Tetragonal AuIn4AlTe8 from first principles

This crystal was built from AgIn4AlTe8 (P-42m; itself a constructed crystal) by replacing Ag by Au.

How was it computed?
r2SCAN: meta-GGA DFT (our DFT code), gave the structure
HSE06: hybrid DFT (VASP), at the r2SCAN geometry

Computing times, on virtual CPUs of a shared AMD EPYC server
Method | k-points | One run
r2SCAN (our DFT code) | 4×4×2 | 1.8 min on 1 CPU
TPSS (VASP) | 4×4×2 | not given
mBEEF (VASP) | 4×4×2 | not given
HSE06 (VASP) | 2×2×1 | not given
HISS (our DFT code) | 2×2×1 | 78 s on 1 CPU
One run is the wall time to compute the 14-atom cell from scratch, at fixed geometry with those k-points, plus any analysis of its bands, orbitals and charges, which differs between methods.

Spin-orbit coupling is left out of the properties listed below, though the crystal holds Te. For the thermal conductivity, force constants were fitted to randomly displaced supercells, with k-meshes of their own, for the phonons' Boltzmann equation with three-phonon, four-phonon and isotope scattering. The crystal is perfect, ordered and at its 0 K volume, and conduction and scattering by electrons are left out. With r2SCAN or PBEsol, half of about 90 measured crystals came within a fifth and nine in ten within a factor of 2, not counting the softest and most anharmonic, for which no value is given. Heat that tunnels between modes is added, by Wigner's formula. A random alloy can conduct several times less than an ordered one, and tens of times less if its masses differ widely. A learned potential lacks long-range dipole forces, and is typically 10 to 25% from DFT.

Where are the atoms?
The crystal is tetragonal (P-42m). Its primitive cell in extended XYZ format, in Å:
14
Lattice="6.2718 0 0 0 6.2718 0 0 0 12.4698" pbc="T T T"
Al 3.136 3.136 6.235
Au 0 0 0
In 0 3.136 3.102
In 3.136 0 9.368
In 0 3.136 9.368
In 3.136 0 3.102
Te 1.508 1.508 4.924
Te 1.508 4.764 7.546
Te 4.764 4.764 4.924
Te 4.764 1.508 7.546
Te 1.665 1.665 11.048
Te 1.665 4.607 1.421
Te 4.607 4.607 11.048
Te 4.607 1.665 1.421

What does the calculation predict?
Property | r2SCAN | HSE06
Band gap (eV) | 0.65 | 1.04
Formation energy (eV/atom) | −0.429 | n/a
Volume per atom (Å³) | 35.04 | n/a
Mean lattice thermal conductivity at 300 K (W/(m K)) | 0.69 | n/a

In r2SCAN the valence edge is mainly Te p; the conduction edge is mainly In s and Te p. Local-orbital optB88-vdW in the program CP2K disagrees on the band gap, giving 0.16 eV. PBEsol in our DFT code disagrees on the mean lattice thermal conductivity at 300 K, giving 0.99 W/(m K).

What is known of its stability?
At 0 K, r2SCAN finds no imaginary vibration at the zone centre.